Relaxed structures: amorphous Zr77Ge5Te18 oxide

A learned potential made each cell by melting and quenching, and DFT then relaxed it at 0 K.

A cell of the glass, with its volume free (Ge2O68Te6Zr26), relaxed in r2SCAN+rVV10:
102
Lattice="11.0402 0 0 0 11.0402 0 0 0 11.0402" pbc="T T T"
O 9.152 4.706 0.034
Zr 8.564 8.565 0.103
O 6.134 4.026 0.302
Ge 7.812 0.608 0.431
Te 2.685 5.298 0.542
Zr 2.913 10.445 0.556
O 7.429 6.895 0.78
O 1.525 8.362 0.872
Zr 5.162 2.229 1.133
O 4.232 6.239 1.125
O 4.377 9.311 1.25
O 1.69 0.597 1.63
Ge 1.52 2.344 1.571
O 3.151 3.342 1.571
Zr 9.403 5.956 1.611
O 8.243 10.267 1.583
O 10.864 2.965 1.729
Zr 6.196 5.555 1.704
O 7.239 1.763 1.761
O 9.494 8.006 1.998
O 0.16 6.061 2.367
O 7.934 4.892 2.556
Zr 0.536 8.109 2.623
O 4.447 1.307 2.72
O 5.561 3.684 2.824
Zr 4.139 8.126 2.777
O 10.709 9.987 3.059
O 2.222 9.459 3.166
O 2.548 6.961 3.27
O 5.585 6.715 3.426
Te 8.937 10.304 3.421
O 1.724 2.565 3.454
Zr 7.506 2.848 3.547
O 9.152 1.159 3.586
Zr 3.752 2.9 3.768
O 4.738 9.427 4.138
Zr 10.873 2.319 4.413
O 9.233 3.641 4.411
Te 1.705 5.712 4.499
Te 2.384 10.779 4.518
O 3.668 4.902 4.575
O 0.491 7.366 4.674
O 0.701 0.477 4.917
O 6.567 1.751 4.887
O 6.989 4.504 5.028
Te 8.663 5.406 5.441
Zr 5.362 5.766 5.364
O 3.808 2.297 5.631
O 0.674 3.793 5.552
O 7.428 9.6 5.697
Zr 5.512 9.396 5.939
O 2.224 9.504 5.959
O 10.023 2.059 6.344
O 2.053 6.29 6.345
O 4.947 7.52 6.329
O 7.313 6.513 6.404
O 9.745 8.381 6.369
Zr 5.443 1.768 6.583
Zr 0.643 8.033 6.673
O 4.433 10.815 6.957
O 9.427 4.767 7.1
O 6.899 3.065 7.335
O 4.85 5.201 7.303
Zr 8.381 9.253 7.436
Zr 0.239 3.499 7.466
O 6.921 0.505 7.569
Zr 8.569 1.798 7.683
O 0.513 9.717 7.942
O 2.169 3.888 8.032
O 6.252 9.048 8.032
Zr 2.647 10.113 8.06
O 9.272 10.928 8.118
Zr 6.166 6.976 8.202
O 2.312 8.032 8.246
Zr 3.101 5.924 8.273
O 10.939 6.999 8.333
O 1.819 0.983 8.368
O 4.675 1.781 8.565
O 10.44 2.056 8.797
O 8.207 7.752 9.007
O 7.302 5.396 9.065
Zr 5.748 10.869 9.143
Zr 9.416 5.883 9.214
Zr 10.926 0.088 9.312
Zr 2.902 2.422 9.346
Te 6.447 3.715 9.306
O 10.832 4.441 9.254
O 4.589 6.847 9.271
O 8.177 2.889 9.494
O 4.023 10.036 9.583
Zr 0.799 8.103 9.954
O 1.992 6.33 10.08
O 1.613 10.106 10.057
O 3.548 4.343 10.16
O 10.196 9.47 10.328
O 7.385 10.141 10.351
O 6.32 1.251 10.613
O 1.259 2.514 10.741
Zr 10.178 3.029 10.73
O 10.104 7.004 10.796
O 9.446 1.056 10.935
O 3.711 1.265 10.993

A cell of the glass, with its volume free (GeO66Te6Zr26), relaxed in r2SCAN+rVV10:
99
Lattice="10.9722 0 0 0 10.9722 0 0 0 10.9722" pbc="T T T"
O 3.185 5.752 0.022
O 9.855 1.358 0.08
O 0.862 3.408 0.226
O 6.053 8.499 0.172
O 4.163 10.497 0.199
O 7.234 6.147 0.471
Zr 1.798 7.371 0.465
Te 10.548 4.747 0.849
Zr 5.146 6.557 0.828
O 1.607 0.754 0.973
Zr 2.975 3.954 0.996
O 9.323 8.27 1.073
O 3.66 7.997 1.347
O 7.299 0.789 1.431
O 4.784 4.742 1.749
O 1.38 5.472 1.942
O 1.054 8.516 1.853
Zr 0.081 1.566 2.031
O 10.061 3.306 2.114
Zr 4.344 9.794 2.167
Te 6.09 2.228 2.311
O 4.578 1.069 2.403
O 9.829 10.912 2.58
O 2.294 3.099 2.684
O 5.688 6.963 2.749
O 6.179 9.685 2.817
Zr 10.332 8.597 2.892
Zr 7.963 10.883 3.444
O 8.444 8.859 3.699
O 0.971 1.178 3.829
O 7.123 1.747 3.832
O 4.998 3.175 3.811
Zr 5.562 5.14 3.771
O 3.292 10.431 3.774
Zr 1.672 4.803 3.939
Zr 3.044 1.621 3.992
O 7.561 5.874 4.024
O 3.646 5.626 4.138
O 10.338 6.965 4.085
Zr 6.662 8.061 4.148
O 0.338 9.354 4.547
O 10.896 4.278 4.58
O 4.617 8.383 4.865
Zr 9.256 5.332 4.994
O 9.219 0.536 5.215
O 2.491 3.238 5.218
O 6.79 10.109 5.176
O 4.689 1.113 5.346
O 1.666 6.444 5.286
Zr 0.343 0.178 5.565
O 5.607 6.004 5.71
Zr 3.62 6.848 5.806
Zr 3.883 10.125 5.782
O 8.457 3.719 5.913
Zr 0.295 7.77 5.908
O 2.312 0.539 5.98
O 7.301 7.898 6.202
Te 5.473 2.538 6.326
O 2.605 8.668 6.544
Zr 8.874 1.982 6.591
O 9.809 6.403 6.629
O 10.964 1.806 6.924
O 6.85 1.439 7.021
O 0.119 9.628 7.047
Te 7.214 9.75 7.026
Zr 2.078 3.14 7.191
Ge 6.428 6.753 7.329
O 5.355 9.911 7.27
O 2.916 5.045 7.398
O 4.094 2.485 7.6
O 4.691 7.148 7.665
O 7.137 5.264 7.89
O 0.901 7.231 7.894
O 0.338 4.066 8.069
Zr 1.569 9.22 8.438
O 8.945 1.745 8.65
Zr 10.567 5.871 8.586
O 6.955 8.186 8.568
O 3.164 10.509 8.795
O 1.85 2.2 8.974
Zr 3.584 6.055 8.982
Zr 10.777 2.376 9.332
O 0.585 0.079 9.479
O 8.877 6.535 9.497
O 2.846 7.852 9.6
O 6.304 10.93 9.607
Te 5.021 9.537 9.656
O 5.377 5.644 9.822
Zr 7.403 4.868 9.867
O 8.853 9.971 10.019
O 9.58 4.109 10.074
O 0.496 8.616 10.148
Zr 2.73 0.931 10.306
Zr 7.801 1.146 10.373
O 7.042 2.959 10.393
O 0.603 5.968 10.397
Zr 8.015 7.982 10.599
O 3.746 2.546 10.902
Te 10.543 10.162 10.916

A cell of the glass, with its volume free (Ge2O66Te6Zr25), relaxed in r2SCAN+rVV10:
99
Lattice="10.9657 0 0 0 10.9657 0 0 0 10.9657" pbc="T T T"
O 3.409 2.656 0.017
Zr 5.408 3.232 0.003
O 0.955 3.177 0.229
O 7.829 1.765 0.558
O 9.303 4.692 0.564
Zr 6.401 0.233 0.711
O 1.148 0.37 0.714
O 4.188 10.31 0.697
O 7.73 9.482 0.805
O 10.906 7.648 1.093
O 6.792 4.297 1.241
Zr 3.193 1.153 1.348
O 1.033 5.433 1.333
O 7.315 6.748 1.458
O 5.197 1.689 1.553
O 1.875 9.023 1.689
O 10.186 2.307 1.814
Zr 5.17 6.062 1.913
O 5.522 8.308 1.889
Zr 8.462 3.434 2.058
O 3.38 6.925 2.199
Zr 0.605 3.758 2.409
O 4.453 4.219 2.378
Te 7.347 8.445 2.352
Zr 1.296 7.099 2.587
Zr 3.68 8.977 2.623
O 2.045 2.199 2.652
O 6.589 10.694 2.794
O 3.583 0.124 3.175
O 9.782 4.608 3.257
O 5.907 5.961 3.738
O 7.425 3.287 3.836
O 1.29 5.195 4.012
O 10.866 7.487 4.024
Zr 5.422 4.109 4.14
O 2.393 8.266 4.166
Zr 5.353 0.226 4.298
Te 1.478 1.077 4.348
O 4.891 9.124 4.283
O 0.469 2.731 4.439
Zr 10.149 5.826 4.967
O 5.589 2.065 5.122
O 2.879 1.958 5.192
O 10.464 10.022 5.186
O 8.414 6.878 5.294
O 3.856 4.342 5.441
Zr 1.917 3.86 5.51
Zr 0.984 8.656 5.62
O 8.934 1.245 5.675
Zr 7.711 2.854 5.848
O 2.705 10.16 5.963
Zr 4.243 8.714 6.142
O 5.739 10.448 6.19
O 6.238 4.249 6.279
O 9.042 4.343 6.317
O 0.739 1.103 6.46
O 5.833 7.54 6.523
O 0.416 4.8 6.626
O 10.942 7.173 6.577
Te 10.054 0.087 6.712
O 2.675 7.463 6.869
Zr 4.665 3.066 7.046
Te 7.515 6.814 6.977
O 2.541 3.418 7.424
O 0.741 9.669 7.535
O 6.725 1.989 7.554
O 8.208 8.463 7.679
Zr 2.25 0.014 7.848
O 4.077 1.192 7.801
Ge 10.038 4.295 7.896
Zr 1.306 6.495 7.963
Zr 5.837 0.114 8.104
O 4.196 9.596 8.135
O 9.578 2.652 8.377
O 9.201 5.497 8.892
O 7.857 0.033 8.96
O 4.537 3.747 8.975
O 0.547 4.708 9.09
O 1.321 1.574 9.208
Te 4.654 6.319 9.17
O 2.795 5.629 9.337
Zr 7.921 2.038 9.395
Zr 2.363 3.54 9.419
O 6.61 7.08 9.456
O 0.744 7.492 9.576
O 7.079 3.838 9.694
Zr 8.228 8.95 9.685
O 2.405 9.96 9.755
O 5.916 9.825 9.913
O 5.838 1.436 9.974
Ge 4.123 9.422 10.012
O 10.011 9.848 10.202
O 3.98 7.702 10.336
O 8.986 7.263 10.492
Zr 7.622 5.638 10.582
Te 0.024 1.594 10.783
O 5.175 5.436 10.785
Zr 10.652 6.034 10.752
Zr 0.754 9.161 10.889

A cell of the glass, with its volume free (Ge2O68Te6Zr26), relaxed in r2SCAN+rVV10:
102
Lattice="11.0646 0 0 0 11.0646 0 0 0 11.0646" pbc="T T T"
O 2.867 5.42 0.13
O 10.467 9.122 0.303
O 6.32 9.601 0.306
O 7.627 7.424 0.503
Zr 0.181 11.019 0.654
Zr 5.811 3.052 0.787
O 1.452 3.247 0.765
O 2.074 0.513 0.862
O 4.955 1.025 1.02
O 10.133 1.98 1.138
Zr 8.501 9.33 1.181
O 5.723 5.048 1.447
O 8.477 4.952 1.358
O 7.424 2.186 1.612
Ge 5.722 10.671 1.555
Zr 0.501 7.737 1.693
Zr 10.869 4.084 1.83
Zr 4.098 6.39 1.783
Zr 2.787 2.001 1.962
O 9.654 10.794 2.049
O 0.713 5.74 2.274
O 1.035 9.709 2.28
O 9.513 7.966 2.356
O 4.47 2.993 2.559
Zr 7.262 6.128 2.599
O 2.638 7.654 2.584
O 7.198 10.531 2.57
O 5.555 7.361 2.685
O 4.642 9.805 2.661
Zr 8.841 1.436 2.787
O 1.266 3.006 3.044
O 9.793 3.267 3.406
Zr 2.734 9.782 3.394
O 2.701 0.75 3.695
O 3.622 5.433 3.681
O 9.026 5.693 3.723
O 6.729 4.671 4.036
O 0.366 7.591 3.984
O 7.568 7.849 4.022
Zr 4.855 3.898 4.303
Zr 6.031 9.156 4.308
O 10.522 1.017 4.44
Zr 2.069 6.617 4.455
Zr 9.528 7.575 4.459
O 7.939 2.13 4.615
Zr 0.839 2.886 4.943
Zr 8.636 4.162 4.925
O 5.303 1.844 5.01
O 2.451 8.59 5.034
O 2.995 3.133 5.233
O 4.259 10.263 5.221
O 9.594 9.449 5.343
O 7.015 10.572 5.418
O 1.162 5.037 5.529
Te 0.009 10.603 5.464
Ge 6.846 1.203 5.629
O 5.454 7.991 5.773
Zr 3.564 1.067 5.929
O 10.234 3.458 6.025
O 1.477 1.285 6.163
O 9.547 6.139 6.165
O 5.015 4.471 6.333
O 3.036 6.59 6.379
Zr 3.798 8.58 6.648
Zr 3.046 4.605 6.833
O 7.548 4.572 6.979
O 10.512 0.172 7.174
O 7.006 1.806 7.267
O 4.204 2.269 7.52
Zr 10.875 4.934 7.465
Te 7.882 6.374 7.482
O 3.336 10.547 7.486
O 1.389 3.532 7.552
Zr 5.842 3.305 7.945
Zr 0.52 1.712 8.057
O 10.1 3.14 8.534
O 2.161 8.546 8.469
O 9.602 8.728 8.544
O 9.334 5.814 8.62
O 1.009 6.208 8.606
O 4.616 7.855 8.566
O 6.947 9.176 8.612
Te 8.475 10.252 8.604
O 3.695 4.964 8.764
O 2.178 1.196 9.047
O 7.02 6.27 9.299
Te 2.745 10.453 9.339
Zr 3.063 6.884 9.543
Zr 0.252 8.099 9.574
O 0.894 10.165 9.781
O 6.337 3.345 9.902
O 10.741 1.23 9.957
Zr 6.072 8.008 10.066
Te 9.409 2.531 10.338
Te 2.426 3.818 10.281
O 8.591 10.568 10.46
Zr 8.74 5.888 10.707
O 10.239 4.176 10.813
O 10.433 6.775 10.969
O 1.734 7.791 10.957
O 3.815 2.862 11.058
O 4.443 7.406 11.061

A cell of the glass, with its volume free (GeO66Te6Zr26), relaxed in r2SCAN+rVV10:
99
Lattice="11.081 0 0 0 11.081 0 0 0 11.081" pbc="T T T"
Zr 2.11 1.741 0.112
Ge 5.199 2.649 0.089
O 1.281 10.816 0.113
Te 4.691 9.119 0.236
O 5.594 10.906 0.151
O 9.526 0.36 0.638
O 0.075 2.516 0.622
Zr 3.518 5.665 0.613
Zr 0.934 8.47 0.584
Zr 0.364 4.606 0.693
O 1.544 6.386 0.742
O 2.328 3.789 0.796
O 9.645 5.571 1.043
O 6.328 8.589 1.048
O 3.988 1.703 1.156
Zr 8.502 9.637 1.25
O 6.267 2.651 1.566
O 4.245 6.992 1.986
O 1.601 1.364 2.204
Zr 10.438 1.35 2.175
Zr 5.887 0.685 2.256
O 8.25 7.773 2.318
O 7.598 10.881 2.405
O 7.145 5.497 2.452
O 10.816 7.539 2.509
O 9.086 2.71 2.625
O 4.149 4.321 2.616
O 1.647 9.202 2.587
Te 9.089 6.129 2.723
O 10.239 10.171 2.676
O 4.502 10.361 2.685
O 0.803 4.497 2.817
Zr 6.054 7.29 2.773
Zr 2.572 3.184 2.979
Zr 2.712 10.964 3.188
Zr 5.975 3.831 3.417
Te 0.094 8.933 3.796
O 6.206 1.776 3.925
O 3.254 1.57 4.138
O 6.329 8.614 4.149
O 10.85 1.608 4.217
O 5.474 6.11 4.52
Zr 9.151 2.881 4.594
O 2.62 6.131 4.627
O 7.552 4.198 4.769
Zr 0.878 5.242 4.772
O 1.784 3.396 4.882
O 1.654 10.697 4.896
O 10.726 6.835 5.194
O 5.169 3.54 5.336
O 10.192 4.336 5.355
Te 3.946 7.15 5.497
Zr 1.349 1.523 5.559
O 9.008 9.729 5.649
O 8.267 1.538 5.74
Zr 6.187 1.705 6
Zr 7.017 8.987 5.961
O 6.196 10.768 6.049
Zr 6.323 5.127 6.325
O 7.855 6.574 6.334
Zr 9.716 5.946 6.738
O 4.361 5.736 6.771
Zr 9.167 0.095 6.94
O 10.838 1.529 6.852
O 5.467 7.983 6.898
O 0.775 5.113 7.114
O 6.693 3.384 7.341
O 4.601 1.435 7.394
O 2.124 2.592 7.362
O 2.723 7.478 7.373
O 9.341 4.175 7.848
Te 3.836 3.012 8.035
O 7.771 9.458 7.957
O 7.604 0.95 8.072
Zr 0.123 3.241 8.248
O 10.44 7.247 8.161
Zr 4.45 7.179 8.533
O 10.272 10.319 8.528
Zr 1.376 6.477 8.62
O 6.073 5.804 8.721
Zr 7.944 2.919 8.871
Zr 9.188 8.57 9.144
O 9.714 2.049 9.261
Zr 6.512 10.833 9.319
O 3.063 5.729 9.435
O 5.084 9.239 9.367
O 1.083 1.743 9.462
O 0.48 4.681 9.72
O 3.685 2.293 9.826
O 8.219 6.975 9.775
O 1.547 8.151 9.876
O 6.322 1.92 9.962
Zr 10.703 0.418 10.086
O 7.83 4.257 10.341
O 7.95 9.958 10.372
Te 6.88 5.842 10.478
O 4.591 7.213 10.622
O 5.014 4.398 10.962
O 10.157 8.833 11.04

A cell of the glass, with its volume free (Ge2O66Te6Zr25), relaxed in r2SCAN+rVV10:
99
Lattice="10.9691 0 0 0 10.9691 0 0 0 10.9691" pbc="T T T"
O 9.315 6.806 0.09
O 9.687 4.179 0.43
O 3.285 6.779 0.446
O 7.464 9.274 0.498
O 1.345 3.274 0.565
Zr 10.372 2.275 0.853
O 0.987 0.175 1.003
O 9.246 0.486 1.08
O 3.448 1.31 1.099
O 4.147 9.514 1.134
Zr 4.785 5.621 1.222
Zr 10.696 9.647 1.246
O 6.252 3.565 1.328
O 3.772 3.752 1.393
O 6.004 7.371 1.425
O 0.696 5.742 1.529
O 6.423 0.594 1.862
Zr 5.972 9.274 1.987
Zr 2.701 10.601 2.033
O 1.666 8.834 2.131
Zr 4.898 2.053 2.276
O 8.601 2.609 2.277
Zr 1.99 3.973 2.535
O 10.349 7.962 2.462
O 0.356 2.388 2.698
Te 7.428 4.09 2.747
O 3.103 5.836 2.788
Zr 8.187 0.626 3.028
O 5.602 5.403 3.131
Zr 1.32 7.066 3.058
O 7.868 9.505 3.086
O 10.22 10.574 3.191
O 4.256 0.342 3.443
O 3.288 2.793 3.639
O 6.402 2.894 3.833
O 1.617 0.249 3.877
O 5.325 8.646 3.908
Ge 0.065 1.177 3.995
O 0.973 5.004 4.02
Zr 9.393 8.654 4.142
O 7.029 0.425 4.705
O 9.393 1.412 4.654
Zr 4.702 6.313 4.721
O 8.169 7.156 4.768
O 2.833 7.303 4.879
O 0.253 7.525 4.887
Zr 2.919 1.331 5.039
Zr 5.361 10.265 5.074
O 0.947 2.399 5.22
O 6.728 5.03 5.44
O 9.367 4.828 5.486
O 3.41 10.212 5.705
O 4.795 1.547 5.812
Zr 0.269 4.231 5.773
O 4.102 4.777 5.924
O 9.43 9.671 5.855
Zr 5.909 3.18 6.051
Ge 1.547 7.213 6.069
Te 8.102 6.012 6.235
Zr 8.387 0.297 6.374
O 5.56 7.217 6.419
O 6.584 9.976 6.722
O 7.539 2.326 6.791
O 1.477 5.599 6.797
O 2.192 1.071 6.94
O 10.093 1.24 7.173
O 1.487 8.446 7.287
Zr 2.569 10.166 7.531
O 10.684 3.59 7.699
O 5.342 3.782 7.94
Zr 6.035 8.427 7.886
Zr 3.525 4.86 8.013
Zr 0.735 1.825 8.159
O 4.37 9.69 8.197
Zr 8.873 2.59 8.425
O 8.202 0.363 8.483
O 2.314 3.342 8.647
O 7.912 4.354 8.596
O 3.305 6.774 8.61
O 0.785 10.541 8.651
O 7.724 7.902 8.77
Te 5.002 0.762 8.86
Te 10.662 9.002 8.92
O 3.148 0.725 9.354
O 10.502 1.912 9.813
Zr 6.393 3.838 9.844
O 5.358 7.831 9.815
O 4.205 4.56 10.048
O 5.935 10.612 10.008
Te 3.477 8.043 10.092
O 5.119 2.163 10.206
O 7.766 2.245 10.182
O 9.67 9.834 10.289
Zr 7.905 0.12 10.444
O 0.701 8.297 10.352
Zr 3.103 2.819 10.564
Zr 7.372 7.399 10.708
O 6.523 5.555 10.836
Te 10.745 5.62 10.851
